Relaxed crystal structures

HgCrO4 (Cmcm), relaxed in r2SCAN+U:
{"group": "Cmcm", "cell": {"a": 5.733, "b": 8.803, "c": 7.129}, "sites": [["Hg", "4a", 0, 0, 0], ["Cr", "4c", 0, 0.363, 0.25], ["O", "8f", 0, 0.259, 0.0635], ["O", "8g", 0.2405, 0.4722, 0.25]]}

SnWO4 (Cmcm), relaxed in r2SCAN+U:
{"group": "Cmcm", "cell": {"a": 6.185, "b": 9.315, "c": 7.69}, "sites": [["Sn", "4a", 0, 0, 0], ["W", "4c", 0, 0.3618, 0.25], ["O", "8f", 0, 0.2526, 0.0625], ["O", "8g", 0.2417, 0.4706, 0.25]]}

YNbO4 (Cmcm), relaxed in r2SCAN+U:
{"group": "Cmcm", "cell": {"a": 6.122, "b": 8.96, "c": 7.107}, "sites": [["Y", "4a", 0, 0, 0], ["Nb", "4c", 0, 0.3636, 0.25], ["O", "8f", 0, 0.2464, 0.0435], ["O", "8g", 0.2627, 0.4768, 0.25]]}
